Relaxed structures from a DFT study of Al substituting for Co at the coincidence interface of Si-terminated CoSi2(111) with two sheets of graphene

They can include metastable forms and reference structures, such as a clean host or a free molecule. Learned potentials proposed many of the starting structures, and made any amorphous part.

A periodic cell (AlCo31Si64), relaxed in r2SCAN+rVV10:
96
Lattice="10.6141 0 0 0 10.6141 0 0 0 10.6141" pbc="T T T"
Si 1.304 1.33 1.327
Si 9.308 1.333 1.33
Si 1.319 3.988 1.328
Si 3.975 4.003 1.327
Si 6.635 4.004 1.331
Si 9.293 3.985 1.324
Si 1.321 6.627 1.324
Si 3.974 6.613 1.332
Si 6.637 6.611 1.325
Si 9.29 6.63 1.328
Si 1.302 9.285 1.33
Si 9.309 9.283 1.326
Si 3.877 1.431 1.428
Si 6.734 1.426 1.424
Si 3.879 9.185 1.422
Si 6.732 9.189 1.428
Co 2.648 0 2.654
Co 7.965 0.001 2.657
Co 5.305 2.66 2.655
Co 10.613 2.659 2.655
Co 2.647 5.308 2.656
Co 7.963 5.308 2.655
Co 5.306 7.956 2.656
Co 10.612 7.957 2.655
Si 1.32 1.332 3.985
Si 3.976 1.329 3.998
Si 6.634 1.333 4.002
Si 9.292 1.329 3.981
Si 1.325 3.981 3.978
Si 3.976 3.988 3.985
Si 6.636 3.985 3.981
Si 9.286 3.984 3.982
Si 1.322 6.634 3.982
Si 3.978 6.628 3.981
Si 6.633 6.63 3.985
Si 9.289 6.63 3.977
Si 1.322 9.283 3.98
Si 3.974 9.286 4.002
Si 6.638 9.283 3.998
Si 9.29 9.288 3.985
Co -0.001 0 5.304
Co 5.306 0 5.305
Co 2.648 2.658 5.305
Co 7.963 2.658 5.304
Co 5.306 5.308 5.304
Co 10.613 5.307 5.304
Co 2.648 7.957 5.304
Co 7.964 7.956 5.304
Si 1.322 1.327 6.624
Si 3.974 1.332 6.611
Si 6.638 1.329 6.607
Si 9.29 1.332 6.628
Si 1.322 3.985 6.631
Si 3.979 3.985 6.624
Si 6.633 3.987 6.628
Si 9.29 3.981 6.627
Si 1.325 6.631 6.627
Si 3.976 6.63 6.628
Si 6.636 6.627 6.624
Si 9.287 6.634 6.631
Si 1.32 9.287 6.628
Si 3.978 9.282 6.607
Si 6.636 9.285 6.611
Si 9.292 9.283 6.624
Co 2.647 -0.001 7.953
Co 7.964 0.001 7.954
Co -0.001 2.658 7.954
Co 5.306 2.659 7.953
Co 2.648 5.307 7.954
Co 7.964 5.307 7.953
Co 5.307 7.955 7.954
Co 10.613 7.956 7.953
Si 3.879 1.427 9.181
Si 6.732 1.429 9.186
Si 3.877 9.188 9.185
Si 6.734 9.185 9.181
Si 1.303 1.332 9.283
Si 9.309 1.329 9.278
Si 1.321 3.985 9.28
Si 3.974 4.004 9.283
Si 6.638 4.002 9.277
Si 9.29 3.988 9.285
Si 1.319 6.629 9.284
Si 3.977 6.611 9.278
Si 6.637 6.612 9.282
Si 9.292 6.628 9.281
Si 1.304 9.282 9.279
Si 9.308 9.285 9.282
Al 5.306 0.001 10.611
Co 10.613 0 10.611
Co 2.647 2.659 10.611
Co 7.963 2.659 10.611
Co 5.306 5.308 10.612
Co 10.613 5.307 10.611
Co 2.648 7.955 10.611
Co 7.964 7.957 10.612

A periodic cell (AlCo31Si64), relaxed in r2SCAN+rVV10:
96
Lattice="10.6141 0 0 0 10.6141 0 0 0 10.6141" pbc="T T T"
Co 2.619 2.643 0.027
Co 7.945 2.643 0.027
Co 2.617 7.932 0.027
Co 7.943 7.93 0.026
Si 1.284 1.304 1.33
Si 3.962 1.299 1.318
Si 6.596 1.29 1.312
Si 9.277 1.308 1.334
Si 1.294 3.969 1.329
Si 3.956 3.977 1.331
Si 6.604 3.977 1.333
Si 9.27 3.965 1.326
Si 1.296 6.605 1.326
Si 3.953 6.599 1.333
Si 6.607 6.595 1.329
Si 9.267 6.608 1.331
Si 1.282 9.271 1.334
Si 3.968 9.278 1.311
Si 6.596 9.282 1.315
Si 9.279 9.266 1.329
Co 5.281 2.598 2.626
Co 10.589 2.631 2.647
Co 2.63 5.287 2.648
Co 7.93 5.286 2.645
Co 10.588 7.944 2.646
Co 5.282 7.975 2.624
Co 2.663 10.593 2.625
Co 7.904 10.594 2.628
Si 1.299 1.298 3.962
Si 3.951 1.31 3.981
Si 6.61 1.311 3.983
Si 9.265 1.297 3.958
Si 1.286 3.974 3.955
Si 3.964 3.964 3.962
Si 6.6 3.96 3.958
Si 9.276 3.979 3.959
Si 1.282 6.6 3.959
Si 3.967 6.611 3.957
Si 6.598 6.613 3.961
Si 9.279 6.593 3.954
Si 1.301 9.275 3.957
Si 3.95 9.264 3.983
Si 6.613 9.262 3.979
Si 9.263 9.277 3.962
Co 2.59 2.672 5.268
Co 7.972 2.67 5.266
Co 5.282 5.287 5.316
Co 10.589 5.287 5.303
Co 2.592 7.902 5.266
Co 7.972 7.903 5.266
Co 10.588 10.593 5.315
Co 5.28 10.594 5.375
Si 3.846 1.415 6.523
Si 6.715 1.411 6.517
Si 3.849 9.16 6.518
Si 6.715 9.161 6.52
Si 1.304 1.3 6.635
Si 9.255 1.301 6.641
Si 1.29 3.974 6.636
Si 3.961 3.956 6.637
Si 6.6 3.956 6.641
Si 9.274 3.968 6.631
Si 1.292 6.601 6.632
Si 3.96 6.619 6.64
Si 6.602 6.617 6.637
Si 9.271 6.605 6.634
Si 1.304 9.272 6.639
Si 9.257 9.273 6.637
Al 5.282 10.594 7.899
Co 5.281 2.526 7.989
Co 10.588 2.623 7.955
Co 2.64 5.288 7.957
Co 7.924 5.287 7.954
Co 5.28 8.05 7.989
Co 10.587 7.951 7.955
Co 2.729 10.594 7.983
Co 7.825 10.595 7.991
Si 1.29 1.311 9.28
Si 9.27 1.308 9.275
Si 1.301 3.96 9.283
Si 3.95 3.97 9.279
Si 6.612 3.968 9.276
Si 9.26 3.962 9.286
Si 1.299 6.615 9.286
Si 3.953 6.606 9.276
Si 6.609 6.604 9.278
Si 9.262 6.611 9.283
Si 1.292 9.263 9.274
Si 9.27 9.265 9.279
Si 3.875 1.381 9.39
Si 6.682 1.385 9.398
Si 3.875 9.197 9.396
Si 6.689 9.185 9.388
Co 5.28 5.287 10.594
Co 10.588 5.287 10.606
Co 10.588 10.594 10.595

A periodic cell (AlC84Co35Si72), relaxed in r2SCAN+rVV10 with the first 69 atoms held:
192
Lattice="5.6295 9.7506 0 -11.259 0 0 0 0 20.6422" pbc="T T T"
C -9.938 0.454 15.361
C -2.432 0.453 15.366
C -4.844 0.918 15.366
C -1.091 0.918 15.361
C -7.257 1.382 15.364
C -3.504 1.382 15.369
C -9.669 1.847 15.358
C -5.916 1.847 15.364
C -8.33 2.31 15.364
C -0.823 2.311 15.358
C -3.235 2.775 15.366
C 0.517 2.775 15.361
C -5.648 3.239 15.358
C -1.894 3.239 15.364
C -8.061 3.704 15.366
C -4.308 3.704 15.361
C -6.72 4.168 15.361
C 0.786 4.169 15.366
C -1.627 4.632 15.364
C 2.126 4.632 15.369
C -4.04 5.097 15.358
C -0.287 5.098 15.364
C -6.452 5.561 15.358
C -2.7 5.56 15.364
C -5.112 6.025 15.361
C 2.394 6.025 15.366
C -0.019 6.489 15.358
C 3.735 6.489 15.364
C -2.432 6.954 15.366
C 1.321 6.954 15.361
C -4.844 7.419 15.366
C -1.091 7.419 15.361
C -3.504 7.883 15.369
C 4.002 7.883 15.364
C -5.916 8.348 15.364
C 1.59 8.347 15.358
C -0.823 8.812 15.358
C 2.929 8.811 15.364
C -3.236 9.276 15.366
C 0.517 9.275 15.361
C -1.895 9.74 15.364
C 5.611 9.74 15.358
Si -9.134 0.296 18.769
Si -5.378 0.299 18.769
Si -1.629 0.3 18.769
Si -3.504 3.547 18.769
Si 0.252 3.55 18.769
Si -7.258 3.551 18.769
Si -5.378 6.8 18.769
Si -1.629 6.801 18.769
Si 2.125 6.797 18.769
Co -9.133 2.464 19.424
Co -5.382 2.466 19.424
Co -1.626 2.467 19.424
Co -7.255 5.717 19.424
Co -3.503 5.714 19.424
Co 0.248 5.716 19.424
Co -5.382 8.966 19.424
Co -1.626 8.968 19.424
Co 2.126 8.964 19.424
Si -7.257 1.382 20.189
Si -3.504 1.382 20.186
Si 0.249 1.382 20.189
Si -5.38 4.632 20.189
Si -1.627 4.632 20.189
Si 2.126 4.632 20.186
Si -3.504 7.883 20.186
Si 0.249 7.883 20.189
Si 4.002 7.883 20.189
Si -9.136 2.462 1.068
Si -5.381 2.463 1.07
Si -1.624 2.462 1.068
Si -7.256 5.718 1.067
Si -3.504 5.718 1.068
Si 0.249 5.715 1.064
Si -5.381 8.964 1.068
Si -1.631 8.963 1.067
Si 2.129 8.962 1.068
Co -3.496 1.377 1.847
Co 0.25 1.379 1.84
Co -5.38 4.639 1.849
Co -1.626 4.631 1.837
Co 2.126 4.632 1.835
Co -3.506 7.883 1.838
Co 0.249 7.881 1.836
Co 4.005 7.882 1.84
Co -7.264 1.377 1.85
Si -9.137 0.295 2.608
Si -5.379 0.297 2.571
Si -1.623 0.295 2.608
Si -7.256 3.548 2.571
Si -3.502 3.547 2.572
Si 0.251 3.546 2.575
Si -5.379 6.802 2.61
Si -1.628 6.799 2.576
Si 2.127 6.799 2.576
Si 0.245 1.368 4.128
Si -1.63 4.623 4.133
Si 2.119 4.623 4.132
Si -3.511 7.874 4.127
Si 0.245 7.869 4.133
Si 4.001 7.874 4.128
Si -7.281 1.36 4.154
Si -3.489 1.361 4.152
Si -5.385 4.644 4.153
Co -9.166 0.272 4.923
Co -5.385 0.285 4.863
Co -1.605 0.272 4.922
Co -7.265 3.54 4.864
Co -3.506 3.539 4.865
Co 0.244 3.531 4.875
Co -5.385 6.82 4.924
Co -1.639 6.791 4.876
Co 2.128 6.792 4.876
Si -5.386 2.454 5.635
Si 0.244 5.704 5.626
Si -9.133 2.461 5.651
Si -1.638 2.46 5.652
Si -7.265 5.696 5.653
Si -3.505 5.696 5.652
Si -5.385 8.954 5.737
Si -1.623 8.956 5.651
Si 2.112 8.956 5.652
Si -9.106 0.303 7.187
Si -5.382 0.283 7.166
Si -1.659 0.302 7.187
Si -7.262 3.538 7.166
Si -3.502 3.537 7.166
Si 0.246 3.554 7.151
Si -5.383 6.752 7.188
Si -1.615 6.777 7.151
Si 2.11 6.778 7.152
Co -9.126 2.446 7.943
Co -1.639 2.444 7.946
Co -5.383 2.452 7.917
Co -7.248 5.698 7.947
Co -3.518 5.696 7.945
Co 0.247 5.702 7.911
Co -1.63 8.965 7.943
Co 2.125 8.965 7.945
Si -7.221 1.393 8.579
Si -3.547 1.393 8.572
Si -5.383 4.573 8.573
Si -1.627 4.621 8.576
Si 2.12 4.622 8.569
Si 0.247 7.866 8.569
Si 0.249 1.633 8.745
Si -3.275 7.736 8.742
Al -5.381 8.951 8.671
Si 3.77 7.738 8.753
C -6.318 0.434 12.017
C -2.565 0.436 12.035
C -8.731 0.9 12.036
C -4.978 0.899 12.016
C -7.39 1.364 12.017
C -9.802 1.829 12.046
C -2.297 1.829 12.032
C -4.71 2.292 12.015
C -0.957 2.293 12.044
C -7.122 2.757 12.016
C -3.369 2.757 12.017
C -5.782 3.22 12.018
C 1.725 3.221 12.031
C -8.194 3.685 12.022
C -0.688 3.685 12.027
C -3.102 4.15 12.016
C 0.652 4.149 12.025
C -5.514 4.614 12.026
C -1.761 4.614 12.015
C -7.926 5.079 12.026
C -4.173 5.078 12.027
C -6.587 5.542 12.035
C 0.919 5.542 12.021
C -1.492 6.007 12.02
C 2.26 6.006 12.025
C -3.905 6.47 12.038
C -0.152 6.471 12.023
C -6.318 6.934 12.046
C -2.565 6.935 12.031
C 2.527 7.4 12.031
C 0.116 7.864 12.025
C 3.868 7.864 12.043
C -2.296 8.33 12.037
C 1.456 8.329 12.028
C -0.957 8.793 12.028
C -3.369 9.258 12.046
C 1.724 9.721 12.024
C 0.116 1.365 12.057
C -4.978 7.398 12.05
C -4.71 8.792 12.057
C 4.136 9.258 12.05
C 5.476 9.721 12.063

A slab (AlC84Co35Si72), relaxed in r2SCAN+rVV10 with the first 69 atoms held:
192
Lattice="5.6295 9.7506 0 -11.259 0 0 0 0 30.24" pbc="T T F"
C -9.938 0.454 9.83
C -2.432 0.453 9.834
C -4.844 0.918 9.834
C -1.091 0.918 9.83
C -7.257 1.382 9.833
C -3.504 1.382 9.837
C -9.669 1.847 9.827
C -5.916 1.847 9.832
C -8.33 2.31 9.832
C -0.823 2.311 9.827
C -3.235 2.775 9.834
C 0.517 2.775 9.83
C -5.648 3.239 9.827
C -1.894 3.239 9.832
C -8.061 3.704 9.834
C -4.308 3.704 9.83
C -6.72 4.168 9.83
C 0.786 4.169 9.834
C -1.627 4.632 9.833
C 2.126 4.632 9.837
C -4.04 5.097 9.827
C -0.287 5.098 9.832
C -6.452 5.561 9.827
C -2.7 5.56 9.832
C -5.112 6.025 9.83
C 2.394 6.025 9.834
C -0.019 6.489 9.827
C 3.735 6.489 9.832
C -2.432 6.954 9.834
C 1.321 6.954 9.83
C -4.844 7.419 9.834
C -1.091 7.419 9.83
C -3.504 7.883 9.837
C 4.002 7.883 9.833
C -5.916 8.348 9.832
C 1.59 8.347 9.827
C -0.823 8.812 9.827
C 2.929 8.811 9.832
C -3.236 9.276 9.834
C 0.517 9.275 9.83
C -1.895 9.74 9.832
C 5.611 9.74 9.827
Si -9.134 0.296 13.237
Si -5.378 0.299 13.237
Si -1.629 0.3 13.237
Si -3.504 3.547 13.237
Si 0.252 3.55 13.237
Si -7.258 3.551 13.237
Si -5.378 6.8 13.237
Si -1.629 6.801 13.237
Si 2.125 6.797 13.237
Co -9.133 2.464 13.892
Co -5.382 2.466 13.892
Co -1.626 2.467 13.892
Co -7.255 5.717 13.892
Co -3.503 5.714 13.892
Co 0.248 5.716 13.892
Co -5.382 8.966 13.892
Co -1.626 8.968 13.892
Co 2.126 8.964 13.892
Si -7.257 1.382 14.658
Si -3.504 1.382 14.655
Si 0.249 1.382 14.657
Si -5.38 4.632 14.657
Si -1.627 4.632 14.658
Si 2.126 4.632 14.655
Si -3.504 7.883 14.655
Si 0.249 7.883 14.657
Si 4.002 7.883 14.658
C -3.894 0.017 6.457
C -0.141 0.016 6.457
C -6.307 0.481 6.457
C -2.554 0.481 6.457
C -8.719 0.945 6.457
C -4.966 0.945 6.457
C -7.379 1.409 6.457
C 0.127 1.409 6.457
C -9.792 1.874 6.457
C -2.286 1.874 6.457
C -4.698 2.338 6.457
C -0.945 2.338 6.457
C -7.111 2.802 6.457
C -3.358 2.802 6.457
C -5.771 3.267 6.457
C 1.736 3.267 6.457
C -8.183 3.731 6.457
C -0.677 3.731 6.457
C -3.09 4.195 6.457
C 0.663 4.195 6.457
C -5.502 4.66 6.457
C -1.75 4.66 6.457
C -7.915 5.124 6.457
C -4.162 5.124 6.457
C -6.575 5.588 6.457
C 0.931 5.588 6.457
C -1.481 6.053 6.457
C 2.272 6.052 6.457
C -3.894 6.517 6.457
C -0.141 6.517 6.457
C -6.307 6.981 6.457
C -2.554 6.981 6.457
C -4.966 7.445 6.457
C 2.54 7.445 6.457
C 0.127 7.91 6.457
C 3.88 7.91 6.457
C -2.286 8.374 6.457
C 1.467 8.374 6.457
C -4.698 8.838 6.457
C -0.945 8.838 6.457
C -3.358 9.303 6.457
C 4.148 9.303 6.457
Si -9.139 2.462 16.18
Si -5.382 2.464 16.183
Si -1.625 2.462 16.179
Si -7.258 5.719 16.179
Si -3.505 5.719 16.179
Si 0.247 5.715 16.175
Si -5.382 8.964 16.177
Si -1.633 8.963 16.179
Si 2.128 8.962 16.179
Co -1.627 4.632 16.95
Co 2.124 4.632 16.947
Co 0.248 7.881 16.948
Co -7.266 1.376 16.964
Co -3.497 1.376 16.961
Co 0.248 1.378 16.953
Co -5.381 4.64 16.962
Co -3.508 7.883 16.951
Co 4.004 7.883 16.953
Si -9.14 0.295 17.727
Si -5.381 0.297 17.684
Si -1.624 0.295 17.727
Si -7.258 3.549 17.685
Si -3.504 3.548 17.686
Si 0.249 3.546 17.69
Si -5.381 6.803 17.729
Si -1.631 6.8 17.69
Si 2.126 6.8 17.69
Si 0.241 1.368 19.24
Si -1.634 4.625 19.246
Si 2.114 4.624 19.245
Si -3.516 7.876 19.239
Si 0.241 7.87 19.246
Si 3.998 7.875 19.24
Si -7.287 1.361 19.269
Si -3.491 1.361 19.266
Si -5.389 4.647 19.267
Co -9.171 0.273 20.045
Co -5.389 0.284 19.978
Co -1.608 0.273 20.045
Co -7.27 3.542 19.978
Co -3.509 3.542 19.979
Co 0.24 3.531 19.991
Co -5.388 6.822 20.047
Co -1.644 6.794 19.992
Co 2.124 6.793 19.992
Si -5.39 2.455 20.746
Si 0.24 5.706 20.74
Si -9.137 2.461 20.77
Si -1.642 2.461 20.77
Si -7.268 5.698 20.77
Si -3.51 5.698 20.771
Si -5.389 8.956 20.849
Si -1.628 8.958 20.769
Si 2.109 8.957 20.769
Si -9.122 0.299 22.314
Si -5.388 0.282 22.28
Si -1.656 0.299 22.314
Si -7.27 3.541 22.28
Si -3.506 3.541 22.28
Si 0.241 3.553 22.268
Si -5.389 6.765 22.315
Si -1.622 6.781 22.268
Si 2.105 6.781 22.268
Co -5.389 2.454 23.025
Co 0.241 5.704 23.022
Co -9.134 2.446 23.064
Co -1.644 2.445 23.064
Co -7.254 5.701 23.065
Co -3.523 5.701 23.065
Co -1.639 8.966 23.062
Co 2.12 8.966 23.063
Si -7.224 1.396 23.687
Si -3.554 1.396 23.686
Si -5.389 4.573 23.686
Si -1.632 4.624 23.688
Si 2.113 4.624 23.687
Si 0.24 7.867 23.686
Al -5.389 8.956 23.841
Si 0.241 1.642 23.887
Si -3.28 7.738 23.884
Si 3.761 7.737 23.884

A slab (C84Co36Si72), relaxed in r2SCAN+rVV10 with the first 69 atoms held:
192
Lattice="5.6295 9.7506 0 -11.259 0 0 0 0 30.24" pbc="T T F"
C -9.938 0.454 9.83
C -2.432 0.453 9.834
C -4.844 0.918 9.834
C -1.091 0.918 9.83
C -7.257 1.382 9.833
C -3.504 1.382 9.837
C -9.669 1.847 9.827
C -5.916 1.847 9.832
C -8.33 2.31 9.832
C -0.823 2.311 9.827
C -3.235 2.775 9.834
C 0.517 2.775 9.83
C -5.648 3.239 9.827
C -1.894 3.239 9.832
C -8.061 3.704 9.834
C -4.308 3.704 9.83
C -6.72 4.168 9.83
C 0.786 4.169 9.834
C -1.627 4.632 9.833
C 2.126 4.632 9.837
C -4.04 5.097 9.827
C -0.287 5.098 9.832
C -6.452 5.561 9.827
C -2.7 5.56 9.832
C -5.112 6.025 9.83
C 2.394 6.025 9.834
C -0.019 6.489 9.827
C 3.735 6.489 9.832
C -2.432 6.954 9.834
C 1.321 6.954 9.83
C -4.844 7.419 9.834
C -1.091 7.419 9.83
C -3.504 7.883 9.837
C 4.002 7.883 9.833
C -5.916 8.348 9.832
C 1.59 8.347 9.827
C -0.823 8.812 9.827
C 2.929 8.811 9.832
C -3.236 9.276 9.834
C 0.517 9.275 9.83
C -1.895 9.74 9.832
C 5.611 9.74 9.827
Si -9.134 0.296 13.237
Si -5.378 0.299 13.237
Si -1.629 0.3 13.237
Si -3.504 3.547 13.237
Si 0.252 3.55 13.237
Si -7.258 3.551 13.237
Si -5.378 6.8 13.237
Si -1.629 6.801 13.237
Si 2.125 6.797 13.237
Co -9.133 2.464 13.892
Co -5.382 2.466 13.892
Co -1.626 2.467 13.892
Co -7.255 5.717 13.892
Co -3.503 5.714 13.892
Co 0.248 5.716 13.892
Co -5.382 8.966 13.892
Co -1.626 8.968 13.892
Co 2.126 8.964 13.892
Si -7.257 1.382 14.658
Si -3.504 1.382 14.655
Si 0.249 1.382 14.657
Si -5.38 4.632 14.657
Si -1.627 4.632 14.658
Si 2.126 4.632 14.655
Si -3.504 7.883 14.655
Si 0.249 7.883 14.657
Si 4.002 7.883 14.658
C -6.165 0.462 6.465
C -2.412 0.462 6.465
C -8.577 0.926 6.465
C -4.824 0.926 6.465
C -7.237 1.39 6.465
C 0.269 1.39 6.464
C -9.65 1.855 6.465
C -2.144 1.855 6.465
C -4.556 2.319 6.465
C -0.803 2.319 6.465
C -6.969 2.783 6.465
C -3.216 2.783 6.465
C -9.382 3.248 6.465
C -5.629 3.248 6.465
C -8.041 3.712 6.465
C -0.535 3.712 6.465
C -2.948 4.176 6.465
C 0.805 4.176 6.465
C -5.361 4.641 6.464
C -1.608 4.641 6.465
C -7.773 5.105 6.465
C -4.02 5.105 6.465
C -6.433 5.569 6.465
C 1.073 5.569 6.465
C -1.339 6.034 6.465
C 2.413 6.034 6.465
C -3.752 6.498 6.465
C 0.001 6.498 6.465
C -6.165 6.962 6.465
C -2.412 6.962 6.465
C -4.824 7.426 6.465
C 2.682 7.427 6.465
C 0.269 7.891 6.464
C 4.022 7.891 6.465
C -2.144 8.355 6.465
C 1.609 8.355 6.465
C -4.556 8.819 6.465
C -0.803 8.819 6.465
C -3.216 9.284 6.465
C 4.29 9.284 6.465
C -5.629 9.748 6.465
C 1.877 9.748 6.465
Si -9.135 2.463 16.178
Si -5.382 2.464 16.178
Si -1.628 2.464 16.178
Si -7.258 5.714 16.178
Si -3.505 5.713 16.178
Si 0.247 5.714 16.178
Si -5.382 8.964 16.178
Si -1.629 8.964 16.178
Si 2.124 8.964 16.178
Co -7.258 1.381 16.955
Co -3.505 1.381 16.953
Co 0.248 1.381 16.954
Co -5.381 4.631 16.954
Co -1.628 4.631 16.955
Co 2.125 4.631 16.953
Co -3.505 7.881 16.953
Co 0.248 7.881 16.954
Co 4.001 7.881 16.955
Si -9.134 0.297 17.687
Si -5.381 0.297 17.687
Si -1.628 0.297 17.687
Si -7.258 3.548 17.687
Si -3.505 3.547 17.687
Si 0.249 3.547 17.687
Si -5.381 6.798 17.687
Si -1.628 6.798 17.687
Si 2.125 6.797 17.687
Si -7.271 1.368 19.256
Si -3.518 1.369 19.255
Si 0.235 1.368 19.256
Si -5.394 4.619 19.256
Si -1.641 4.619 19.256
Si 2.112 4.619 19.255
Si -3.518 7.869 19.255
Si 0.235 7.869 19.256
Si 3.988 7.869 19.256
Co -9.148 0.285 19.988
Co -5.394 0.285 19.988
Co -1.642 0.285 19.988
Co -7.271 3.535 19.988
Co -3.518 3.535 19.988
Co 0.235 3.535 19.988
Co -5.394 6.785 19.988
Co -1.642 6.785 19.988
Co 2.111 6.785 19.988
Si -9.147 2.452 20.762
Si -5.394 2.452 20.762
Si -1.641 2.452 20.762
Si -7.27 5.703 20.762
Si -3.517 5.702 20.762
Si 0.236 5.702 20.762
Si -5.394 8.953 20.762
Si -1.641 8.953 20.762
Si 2.112 8.953 20.762
Si -9.148 0.284 22.29
Si -5.395 0.284 22.29
Si -1.642 0.284 22.29
Si -7.272 3.534 22.29
Si -3.519 3.534 22.29
Si 0.234 3.534 22.29
Si -5.395 6.784 22.29
Si -1.642 6.784 22.29
Si 2.111 6.784 22.29
Co -9.149 2.45 23.045
Co -5.396 2.45 23.045
Co -1.643 2.45 23.045
Co -7.272 5.7 23.045
Co -3.519 5.7 23.045
Co 0.234 5.7 23.045
Co -5.396 8.95 23.045
Co -1.642 8.95 23.045
Co 2.11 8.95 23.045
Si -7.272 1.366 23.7
Si -3.519 1.366 23.701
Si 0.234 1.366 23.7
Si -5.396 4.616 23.7
Si -1.643 4.616 23.7
Si 2.11 4.616 23.701
Si -3.519 7.867 23.701
Si 0.234 7.867 23.7
Si 3.987 7.867 23.7
